Relaxed point defects in Cs2Te (Fm-3m)

Each is one defect in a periodic cell, named by the atoms that it adds and removes. Nearby atoms may have rearranged, and its site needn't be the most stable one. Unless it was free, the lattice is the bulk crystal's, which may come from another functional.

One Te vacancy (Cs40Te19), relaxed in r2SCAN+rVV10:
59
Lattice="-4.4301 8.8602 13.2903 17.7204 0 -8.8602 8.8602 0 -26.5806" pbc="T T T"
Cs 19.932 2.209 -28.792
Cs 24.346 2.22 -28.801
Te 13.294 0.002 -26.583
Te 22.151 0 -26.581
Cs 11.013 2.154 -24.433
Cs 15.573 2.154 -24.428
Cs 19.955 2.22 -24.36
Te 8.858 0.002 -22.154
Te 17.723 0.002 -22.147
Cs 11.008 2.154 -19.873
Cs 15.568 2.154 -19.868
Cs 19.953 2.221 -19.942
Cs 19.953 6.639 -19.942
Cs 15.568 6.707 -19.868
Te 13.286 0.002 -17.718
Te 8.857 4.43 -17.718
Te 17.723 4.43 -17.718
Cs 6.649 2.209 -15.509
Cs 11.082 2.221 -15.488
Cs 15.5 2.22 -15.486
Cs 19.932 2.209 -15.509
Cs 11.082 6.639 -15.488
Cs 15.5 6.64 -15.486
Cs 6.649 6.651 -15.509
Cs 19.932 6.651 -15.509
Te 17.72 0 -13.29
Te 4.447 4.43 -13.291
Te 13.291 4.43 -13.273
Cs 6.654 2.223 -11.074
Cs 11.074 2.223 -11.066
Cs 15.509 2.209 -11.072
Cs 6.654 6.637 -11.074
Cs 11.074 6.637 -11.066
Cs 15.509 6.651 -11.072
Te 8.86 4.43 -8.86
Te 17.718 4.43 -8.863
Cs 6.646 2.223 -6.654
Cs 6.646 6.637 -6.654
Cs 11.066 2.223 -6.646
Cs 15.488 2.221 -6.639
Cs 11.066 6.637 -6.646
Cs 15.488 6.639 -6.639
Te 4.43 4.43 -4.447
Te 13.273 4.43 -4.43
Cs 2.22 2.22 -2.235
Cs 6.639 2.221 -2.232
Cs 2.22 6.64 -2.235
Cs 6.639 6.639 -2.232
Cs 15.486 6.64 -2.22
Cs 11.072 6.651 -2.212
Te 8.863 4.43 -0.002
Te 4.434 8.859 -0.002
Cs 2.152 6.707 2.148
Cs 11.095 6.64 2.22
Cs 6.713 6.707 2.152
Te -0.002 8.859 4.426
Te 8.862 8.859 4.434
Cs 2.148 6.707 6.708
Te 4.426 8.859 8.862
